Relaxed surfaces of AgNbSe2O7 (Cmcm)

Miller indices refer to the conventional cell with roughly a = 10.8 Å, b = 7.8 Å, c = 7.4 Å. A slab's termination, or an adsorbate's site, needn't be the most stable one. Unless it was free, the lattice is the bulk crystal's, which may come from another functional.

A (100) slab (4 Ag, 4 Nb, 28 O and 8 Se atoms), relaxed in r2SCAN+rVV10:
44
Lattice="7.2424 0 0 0 7.8287 0 0 0 24.6299" pbc="T T F"
Se 5.432 1.765 7.47
Se 1.811 6.064 7.47
O 4.096 2.593 8.192
O 6.767 2.593 8.192
O 0.475 5.235 8.192
O 3.146 5.235 8.192
O 5.432 0.314 8.263
O 1.811 7.515 8.263
Nb 0 3.914 9.619
Nb 3.621 3.914 9.619
O 1.811 3.278 9.689
O 5.432 4.551 9.689
Ag 0 0 9.809
Ag 3.621 0 9.809
O 4.09 2.559 11.017
O 6.773 2.559 11.017
O 0.469 5.27 11.017
O 3.152 5.27 11.017
O 5.432 0.367 11.356
O 1.811 7.462 11.356
Se 5.432 1.925 11.949
Se 1.811 5.904 11.949
Se 1.811 1.99 12.681
Se 5.432 5.839 12.681
O 1.811 3.547 13.273
O 5.432 4.281 13.273
O 0.469 1.356 13.613
O 3.152 1.356 13.613
O 4.09 6.473 13.613
O 6.773 6.473 13.613
Ag 0 3.914 14.821
Ag 3.621 3.914 14.821
O 5.432 0.637 14.941
O 1.811 7.192 14.941
Nb 0 0 15.011
Nb 3.621 0 15.011
O 0.475 1.321 16.438
O 3.146 1.321 16.438
O 1.811 3.601 16.367
O 5.432 4.228 16.367
O 4.096 6.508 16.438
O 6.767 6.508 16.438
Se 1.811 2.15 17.159
Se 5.432 5.679 17.159

A (100) slab (6 Ag, 6 Nb, 42 O and 12 Se atoms), relaxed in r2SCAN+rVV10 with the first 26 atoms held:
66
Lattice="7.2424 0 0 0 7.8287 0 0 0 29.9531" pbc="T T F"
Se 5.432 1.89 11.917
Se 1.811 5.939 11.917
Se 1.811 2.025 12.713
Se 5.432 5.804 12.713
O 1.811 3.533 13.386
O 5.432 4.296 13.386
O 0.485 1.318 13.577
O 3.137 1.318 13.577
O 4.106 6.51 13.577
O 6.758 6.51 13.577
Nb 0 0 14.977
Nb 3.621 0 14.977
O 5.432 0.636 14.977
Ag 0 3.914 14.977
Ag 3.621 3.914 14.977
O 1.811 7.193 14.977
O 0.485 1.318 16.377
O 3.137 1.318 16.377
O 4.106 6.51 16.377
O 6.758 6.51 16.377
O 1.811 3.533 16.567
O 5.432 4.296 16.567
Se 1.811 2.025 17.24
Se 5.432 5.804 17.24
Se 5.432 1.89 18.037
Se 1.811 5.939 18.037
Se 5.432 1.789 7.435
Se 1.811 6.039 7.435
O 5.432 0.31 8.17
O 4.094 2.582 8.194
O 6.77 2.582 8.194
O 0.472 5.247 8.194
O 3.149 5.247 8.194
O 1.811 7.519 8.17
Nb 0 3.914 9.612
Nb 3.621 3.914 9.612
Ag 0 0 9.734
Ag 3.621 0 9.734
O 1.811 3.277 9.66
O 5.432 4.551 9.66
O 4.094 2.57 11.019
O 6.77 2.57 11.019
O 0.473 5.259 11.019
O 3.149 5.259 11.019
O 5.432 0.353 11.276
O 1.811 7.475 11.276
O 5.432 0.353 18.677
O 1.811 7.475 18.677
O 4.094 2.57 18.934
O 6.77 2.57 18.934
O 0.473 5.259 18.934
O 3.149 5.259 18.934
Ag 0 0 20.219
Ag 3.621 0 20.219
O 1.811 3.277 20.294
Nb 0 3.914 20.341
Nb 3.621 3.914 20.341
O 5.432 4.551 20.294
O 5.432 0.31 21.783
O 4.094 2.582 21.759
O 6.77 2.582 21.759
O 0.472 5.247 21.759
O 3.149 5.247 21.759
O 1.811 7.519 21.783
Se 5.432 1.789 22.518
Se 1.811 6.039 22.518
